Relaxed point defects in Al2O3 (Pbcn)

Each is one defect in a periodic cell, named by the atoms that it adds and removes. Nearby atoms may have rearranged, and its site needn't be the most stable one. Unless it was free, the lattice is the bulk crystal's, which may come from another functional.

Ti in place of one Al atom (Al31O48Ti, charge -1, atomic moments summing to 1.7 μB), loosely relaxed in r2SCAN:
80
Lattice="0 9.5964 0 -7.0183 4.7982 -4.9391 -7.0183 4.7982 4.9391" pbc="T T T"
O -7.019 9.361 -3.693
O -7.12 14.063 -3.621
O -4.604 4.277 -2.991
O -4.587 9.089 -2.981
O -5.934 11.472 -2.971
O -5.948 6.717 -2.79
Al -7.772 5.981 -2.628
Al -9.744 8.382 -2.643
Al -7.771 10.782 -2.631
Al -9.742 13.182 -2.636
Al -4.299 6.004 -2.322
Al -6.251 8.426 -2.284
Al -4.271 10.807 -2.321
Al -6.263 13.19 -2.302
O -9.392 10.105 -2.024
O -9.446 14.904 -1.97
O -8.105 7.714 -1.938
O -8.106 12.477 -1.934
O -10.513 7.431 -1.253
O -10.511 12.234 -1.255
O -3.517 2.638 -1.246
O -7.036 5.025 -1.21
O -3.526 7.434 -1.244
O -7.007 9.839 -1.225
O -11.416 10.011 -0.651
O -12.91 12.716 -0.561
O -4.597 5.307 -0.509
O -4.594 10.11 -0.513
O -5.935 12.497 -0.504
O -11.591 14.948 -0.511
O -12.951 17.296 -0.503
O -5.939 7.727 -0.438
Al -0.739 3.598 -0.153
Al -2.74 6.004 -0.169
Al -0.763 8.407 -0.151
Al -9.749 10.783 -0.19
Al -7.792 13.199 -0.159
Al -9.753 15.612 -0.162
Al -7.775 8.4 -0.141
Al -2.747 10.812 -0.149
Al -4.275 3.588 0.147
Al -11.289 8.38 0.128
Al -11.279 13.21 0.119
Al -13.273 15.582 0.144
Al -6.254 5.98 0.161
Al -4.272 8.388 0.155
Ti -13.171 10.806 0.17
Al -6.247 10.784 0.161
O -1.161 1.926 0.546
O -2.429 4.284 0.479
O -8.099 6.676 0.515
O -1.089 6.688 0.506
O -9.412 9.069 0.517
O -2.453 9.076 0.486
O -8.106 11.476 0.5
O -9.455 13.876 0.499
O -3.514 6.955 1.219
O -7.017 9.365 1.243
O -10.564 11.74 1.201
O -3.538 11.754 1.225
O -7.019 14.14 1.218
O -10.524 16.554 1.229
O -4.588 4.272 1.922
O -5.937 6.671 1.993
O -4.584 9.093 1.954
O -5.942 11.48 1.961
Al -7.78 5.976 2.329
Al -9.762 8.382 2.308
Al -7.811 10.781 2.303
Al -9.776 13.177 2.311
Al -4.248 5.987 2.599
Al -6.237 8.43 2.623
Al -4.272 10.811 2.621
Al -6.259 13.193 2.609
O -8.096 7.709 2.977
O -9.473 10.106 2.959
O -8.137 12.473 2.952
O -9.463 14.911 2.966
O -7.075 4.931 3.64
O -7.053 9.885 3.698

Ti in place of one Al atom (Al31O48Ti, charge -3, atomic moments summing to 1.7 μB), loosely relaxed in r2SCAN:
80
Lattice="0 9.5964 0 -7.0183 4.7982 -4.9391 -7.0183 4.7982 4.9391" pbc="T T T"
O -7.046 9.499 -3.753
O -7.096 14.099 -3.601
O -4.563 4.257 -2.982
O -5.922 11.518 -2.957
O -4.513 9.149 -2.857
Al -6.142 8.252 -2.743
Al -7.761 5.953 -2.593
Al -9.725 8.387 -2.636
Al -7.751 10.793 -2.599
Al -9.765 13.171 -2.601
O -5.869 6.485 -2.462
Al -4.197 5.96 -2.257
Al -4.277 10.839 -2.284
Al -6.252 13.209 -2.279
O -8.063 7.712 -2.02
O -9.389 10.105 -1.995
O -9.463 14.895 -1.955
O -8.125 12.474 -1.922
O -3.506 2.655 -1.231
O -7.087 4.956 -1.157
O -10.494 7.419 -1.234
O -3.471 7.428 -1.185
O -6.999 9.866 -1.234
O -10.536 12.237 -1.204
O -11.424 10.047 -0.583
O -4.569 5.285 -0.458
O -4.574 10.152 -0.469
O -5.907 12.506 -0.496
O -11.629 14.918 -0.484
O -12.923 17.335 -0.493
O -5.91 7.747 -0.333
Al -0.683 3.6 -0.211
Al -7.692 8.409 -0.249
Al -9.75 10.795 -0.152
Al -2.708 6.023 -0.11
Al -0.752 8.491 -0.142
Al -2.75 10.821 -0.142
Al -7.814 13.206 -0.12
Al -9.77 15.561 -0.13
Al -6.242 5.989 0.126
Al -11.255 8.398 0.139
Al -4.27 8.404 0.144
Al -6.25 10.8 0.141
Al -11.56 13.075 0.129
Al -13.3 15.638 0.121
Al -4.256 3.591 0.179
Ti -13.159 11.019 0.338
O -1.199 1.931 0.499
O -2.413 4.294 0.511
O -8.096 6.676 0.457
O -1.087 6.767 0.506
O -9.389 9.062 0.506
O -2.448 9.098 0.517
O -8.077 11.494 0.502
O -9.42 13.884 0.536
O -7.037 9.423 1.199
O -3.536 11.767 1.249
O -7.004 14.13 1.241
O -10.519 16.545 1.238
O -3.501 6.96 1.276
O -10.405 11.69 1.327
O -5.939 6.623 1.911
O -4.59 9.103 1.938
O -4.574 4.274 1.973
O -5.931 11.505 1.973
Al -7.752 5.973 2.328
Al -9.747 8.374 2.289
Al -7.821 10.828 2.304
Al -9.785 13.2 2.3
Al -6.278 8.416 2.435
Al -4.282 10.807 2.639
Al -6.253 13.223 2.641
Al -4.288 5.997 2.651
O -8.134 7.721 2.872
O -9.45 10.078 3.01
O -8.108 12.522 2.968
O -9.42 14.927 3.001
O -7.003 5.006 3.685
O -7.078 9.948 3.677
O -6.014 7.868 4.027

Ti in place of one Al atom (Al31O48Ti, charge -2, atomic moments summing to 2.4 μB), relaxed in r2SCAN:
80
Lattice="0 9.5964 0 -7.0183 4.7982 -4.9391 -7.0183 4.7982 4.9391" pbc="T T T"
O -7.026 9.367 -3.69
O -7.127 14.059 -3.63
O -4.601 4.265 -2.982
O -4.585 9.092 -2.981
O -5.932 11.47 -2.972
O -5.926 6.741 -2.763
Al -7.733 5.991 -2.663
Al -9.743 8.391 -2.636
Al -7.771 10.783 -2.632
Al -9.744 13.177 -2.63
Al -4.304 6.011 -2.344
Al -6.247 8.431 -2.279
Al -4.264 10.805 -2.321
Al -6.265 13.193 -2.317
O -9.372 10.105 -2.024
O -9.44 14.9 -1.976
O -8.098 7.719 -1.938
O -8.109 12.473 -1.928
O -3.518 2.636 -1.242
O -7.032 5.022 -1.227
O -10.503 7.428 -1.248
O -3.524 7.44 -1.229
O -6.996 9.84 -1.226
O -10.521 12.227 -1.245
O -11.36 9.969 -0.637
O -12.937 12.801 -0.574
O -4.603 5.311 -0.509
O -4.594 10.113 -0.51
O -5.93 12.499 -0.514
O -11.58 14.947 -0.507
O -12.943 17.276 -0.501
O -5.941 7.741 -0.426
Al -0.737 3.594 -0.157
Al -2.755 6.008 -0.161
Al -0.752 8.411 -0.153
Al -9.75 10.767 -0.186
Al -7.795 13.199 -0.165
Al -9.749 15.601 -0.166
Al -7.769 8.392 -0.137
Al -2.75 10.814 -0.14
Al -6.263 5.982 0.148
Al -11.296 8.369 0.135
Ti -13.175 10.837 0.116
Al -11.308 13.172 0.131
Al -13.272 15.571 0.136
Al -4.277 3.595 0.15
Al -4.273 8.388 0.165
Al -6.246 10.79 0.161
O -2.435 4.287 0.481
O -8.101 6.667 0.51
O -1.099 6.694 0.51
O -9.385 9.059 0.539
O -2.461 9.076 0.489
O -8.094 11.468 0.486
O -9.451 13.875 0.495
O -1.184 1.935 0.552
O -3.527 6.949 1.239
O -7.01 9.373 1.242
O -10.499 11.747 1.232
O -3.552 11.76 1.229
O -7.009 14.134 1.195
O -10.523 16.552 1.229
O -4.595 4.276 1.928
O -5.962 6.686 1.955
O -4.585 9.095 1.959
O -5.937 11.477 1.954
Al -9.765 8.383 2.311
Al -7.833 10.779 2.293
Al -9.768 13.175 2.312
Al -7.751 5.977 2.359
Al -4.306 5.992 2.647
Al -6.247 8.438 2.625
Al -4.264 10.81 2.629
Al -6.268 13.178 2.595
O -8.148 12.453 2.935
O -8.108 7.724 2.967
O -9.488 10.1 2.967
O -9.459 14.913 2.971
O -7.074 4.869 3.611
O -7.081 9.916 3.691

Ti in place of one Al atom (Al31O48Ti, atomic moments summing to 0.9 μB), loosely relaxed in r2SCAN:
80
Lattice="0 9.5964 0 -7.0183 4.7982 -4.9391 -7.0183 4.7982 4.9391" pbc="T T T"
O -7.021 9.353 -3.704
O -7.095 14.102 -3.659
O -4.609 4.284 -3.008
O -4.586 9.081 -2.985
O -5.936 11.471 -2.98
O -5.957 6.702 -2.867
Al -7.794 5.983 -2.612
Al -9.755 8.377 -2.644
Al -7.779 10.778 -2.636
Al -9.753 13.178 -2.639
Al -4.286 5.999 -2.319
Al -6.252 8.424 -2.299
Al -4.275 10.803 -2.326
Al -6.26 13.189 -2.312
O -8.108 7.711 -1.957
O -9.423 10.104 -2.008
O -8.104 12.487 -1.959
O -9.45 14.898 -1.971
O -3.515 2.636 -1.252
O -10.521 7.426 -1.256
O -3.52 7.429 -1.255
O -10.519 12.225 -1.257
O -7.03 5.024 -1.225
O -7.018 9.835 -1.235
O -11.506 10.04 -0.626
O -4.596 5.304 -0.519
O -5.94 7.716 -0.472
O -4.594 10.107 -0.518
O -5.939 12.497 -0.509
O -12.914 12.627 -0.518
O -11.598 14.928 -0.516
O -12.953 17.301 -0.507
Al -0.772 3.617 -0.162
Al -2.742 6.001 -0.176
Al -7.782 8.399 -0.156
Al -0.784 8.387 -0.161
Al -9.74 10.796 -0.187
Al -2.747 10.802 -0.164
Al -7.786 13.195 -0.162
Al -9.754 15.602 -0.167
Al -4.279 3.581 0.14
Al -11.275 8.356 0.135
Al -4.275 8.385 0.142
Ti -13.182 10.775 0.14
Al -11.263 13.21 0.131
Al -13.269 15.577 0.144
Al -6.252 5.978 0.152
Al -6.249 10.778 0.151
O -1.118 1.907 0.521
O -2.433 4.281 0.482
O -8.099 6.676 0.502
O -1.087 6.676 0.497
O -9.438 9.072 0.494
O -2.445 9.074 0.485
O -8.107 11.475 0.497
O -9.451 13.87 0.497
O -3.51 6.955 1.208
O -7.027 9.355 1.231
O -10.571 11.731 1.196
O -3.519 11.747 1.219
O -7.021 14.142 1.224
O -10.522 16.549 1.224
O -4.589 4.269 1.927
O -5.936 6.67 1.986
O -4.589 9.081 1.953
O -5.939 11.471 1.955
Al -7.788 5.978 2.306
Al -9.758 8.379 2.304
Al -7.798 10.774 2.301
Al -9.769 13.178 2.309
Al -4.245 5.99 2.572
Al -6.246 8.419 2.612
Al -4.274 10.801 2.611
Al -6.252 13.18 2.601
O -8.091 7.704 2.973
O -9.461 10.101 2.954
O -8.119 12.481 2.955
O -9.45 14.906 2.963
O -7.059 4.957 3.66
O -7.034 9.852 3.696

Ti in place of one Al atom (Al79O120Ti, charge +1), relaxed in r2SCAN:
200
Lattice="7.0183 -9.5964 4.9391 -7.0183 -9.5964 4.9391 7.0183 -4.7982 -9.8781" pbc="T T T"
O 8.1 -7.708 -7.915
Al 6.249 -8.413 -7.561
O 4.589 -9.086 -6.903
O 5.931 -6.691 -6.899
O 3.511 -11.763 -6.184
O 10.53 -11.756 -6.175
O 7.019 -9.358 -6.173
O 3.504 -6.962 -6.173
O 8.101 -11.482 -5.444
O 2.43 -9.086 -5.445
O 9.446 -9.079 -5.447
Al 4.32 -13.178 -5.115
Al 11.276 -13.189 -5.096
Al 6.263 -10.783 -5.095
Al 4.281 -8.379 -5.096
Al 6.243 -5.989 -5.082
Al 4.265 -3.592 -5.086
Al 7.788 -13.207 -4.786
Al 2.794 -10.781 -4.784
Al 9.758 -10.805 -4.787
Al 7.785 -8.408 -4.783
Al 2.738 -6.012 -4.784
Ti 0.874 -13.236 -4.733
O 4.584 -14.907 -4.447
O 11.6 -14.91 -4.438
O 5.937 -12.504 -4.433
O 4.59 -10.117 -4.434
O 5.936 -7.714 -4.433
O 4.586 -5.316 -4.434
O -0.067 -14.651 -3.672
O 7.013 -14.634 -3.705
O 3.477 -12.259 -3.729
O 10.528 -12.236 -3.703
O 7.017 -9.836 -3.702
O 3.508 -7.441 -3.706
O 8.097 -17.312 -2.974
O 2.386 -14.876 -3.027
O 9.441 -14.911 -2.976
O 8.098 -12.511 -2.973
O 2.432 -10.119 -2.974
O 9.444 -10.11 -2.975
O 1.08 -7.719 -2.976
O 2.428 -5.319 -2.973
O 1.066 -12.507 -2.9
Al 6.253 -18.004 -2.626
Al 4.295 -15.61 -2.63
Al 11.283 -15.611 -2.622
Al -0.815 -13.201 -2.582
Al 6.259 -13.206 -2.622
Al 4.282 -10.803 -2.613
Al 6.253 -8.408 -2.621
Al 4.276 -6.014 -2.625
Al 2.739 -17.984 -2.316
Al 9.76 -17.984 -2.318
Al 0.754 -15.598 -2.292
Al 7.784 -15.587 -2.317
Al 2.772 -13.192 -2.286
Al 9.753 -13.187 -2.314
Al 0.762 -10.76 -2.293
Al 7.785 -10.786 -2.314
Al 2.744 -8.386 -2.316
Al 0.767 -5.992 -2.317
Al 2.747 -3.6 -2.319
O 4.593 -18.677 -1.965
O 5.937 -16.284 -1.966
O 4.584 -13.886 -1.975
O 11.594 -13.886 -1.959
O -1.093 -11.476 -1.961
O 5.934 -11.486 -1.965
O 4.591 -9.084 -1.965
O 5.938 -6.686 -1.964
O 3.496 -16.54 -1.252
O 7.024 -18.967 -1.236
O -0.009 -14.159 -1.228
O 7.014 -14.159 -1.234
O 3.512 -11.761 -1.237
O 10.52 -11.76 -1.236
O -0.004 -9.354 -1.237
O 7.016 -9.361 -1.231
O 3.51 -6.961 -1.235
O 0.001 -4.56 -1.234
O 8.122 -21.074 -0.485
O 1.078 -16.279 -0.503
O 8.097 -16.284 -0.505
O 2.427 -13.885 -0.511
O 9.441 -13.884 -0.501
O 1.08 -11.476 -0.496
O 8.095 -11.481 -0.499
O 2.427 -9.085 -0.508
O 1.083 -6.684 -0.508
O 2.43 -4.283 -0.503
O 1.081 -1.874 -0.498
Al 6.218 -20.364 -0.156
Al 4.269 -17.978 -0.158
Al 6.255 -15.588 -0.153
Al 6.253 -10.786 -0.151
Al 4.275 -8.387 -0.156
Al -0.765 -5.987 -0.157
Al 4.286 -13.187 -0.142
Al -0.772 -10.786 -0.146
Al 7.787 -18.007 0.154
Al 2.741 -15.604 0.155
Al 0.764 -13.205 0.158
Al 7.784 -13.21 0.153
Al 2.742 -10.807 0.157
Al 0.768 -8.405 0.15
Al 2.742 -6.01 0.151
Al 0.766 -3.615 0.154
O 5.929 -22.095 0.51
O 4.581 -19.703 0.503
O 5.936 -17.315 0.499
O 4.592 -14.911 0.499
O -1.086 -12.512 0.503
O 5.938 -12.51 0.509
O -2.429 -10.11 0.497
O 4.592 -10.111 0.503
O -1.078 -7.71 0.499
O 5.94 -7.71 0.506
O -1.085 -2.92 0.505
O 7.019 -19.442 1.23
O 3.507 -17.03 1.227
O -0.002 -14.635 1.236
O 7.018 -14.637 1.235
O -3.511 -12.237 1.234
O 3.508 -12.235 1.233
O 0.002 -9.833 1.234
O 7.017 -9.832 1.248
O 3.512 -7.438 1.235
O 0 -5.037 1.235
O 1.08 -17.308 1.966
O 2.428 -14.907 1.961
O 1.082 -12.509 1.964
O 8.102 -12.519 1.967
O -4.59 -10.115 1.956
O 2.431 -10.109 1.966
O 1.083 -7.709 1.963
O 2.429 -5.311 1.964
Al 4.262 -20.398 2.32
Al 6.247 -18 2.31
Al 4.277 -15.603 2.311
Al -0.766 -13.208 2.314
Al 6.25 -13.215 2.316
Al -2.734 -10.815 2.305
Al 4.273 -10.807 2.313
Al -0.756 -8.406 2.307
Al 6.24 -8.399 2.299
Al -2.735 -6.005 2.306
Al 4.271 -6.006 2.312
Al 2.74 -17.979 2.619
Al 0.768 -15.583 2.622
Al 2.74 -13.185 2.621
Al 0.768 -10.786 2.62
Al 7.791 -10.811 2.608
Al -4.245 -8.387 2.569
Al 2.739 -8.385 2.619
Al 0.769 -5.987 2.621
O 4.589 -18.676 2.968
O 5.938 -16.28 2.969
O -2.427 -13.887 2.972
O 4.59 -13.881 2.97
O -1.079 -11.483 2.971
O 5.941 -11.483 2.977
O -2.419 -9.081 2.954
O 4.6 -9.083 2.976
O -1.081 -6.685 2.974
O 3.508 -16.553 3.695
O 0 -14.156 3.703
O -3.504 -11.767 3.694
O 3.512 -11.757 3.703
O -0.002 -9.355 3.705
O 7.007 -9.37 3.717
O 2.428 -18.678 4.433
O 1.082 -16.28 4.438
O 2.428 -13.88 4.432
O 1.081 -11.481 4.434
O -4.549 -9.119 4.357
O 2.428 -9.083 4.432
Al 4.284 -17.982 4.769
Al -0.768 -15.584 4.777
Al -2.734 -13.197 4.779
Al 4.269 -13.19 4.783
Al -0.76 -10.789 4.779
Al 6.217 -10.814 4.783
Al 2.742 -20.404 5.087
Al 0.769 -18.004 5.087
Al 2.745 -15.602 5.081
Al 0.766 -13.205 5.088
Al -4.249 -10.853 5.087
Al 2.738 -10.81 5.091
O -2.428 -14.912 5.443
O 4.591 -14.907 5.44
O -1.083 -12.508 5.442
O 3.517 -17.025 6.154
O -0.006 -14.631 6.166
O -3.505 -12.233 6.172
O 3.507 -12.237 6.173
O 1.086 -17.309 6.918
O 2.426 -14.911 6.902
Al 0.762 -15.573 7.534
O -1.073 -16.28 7.919
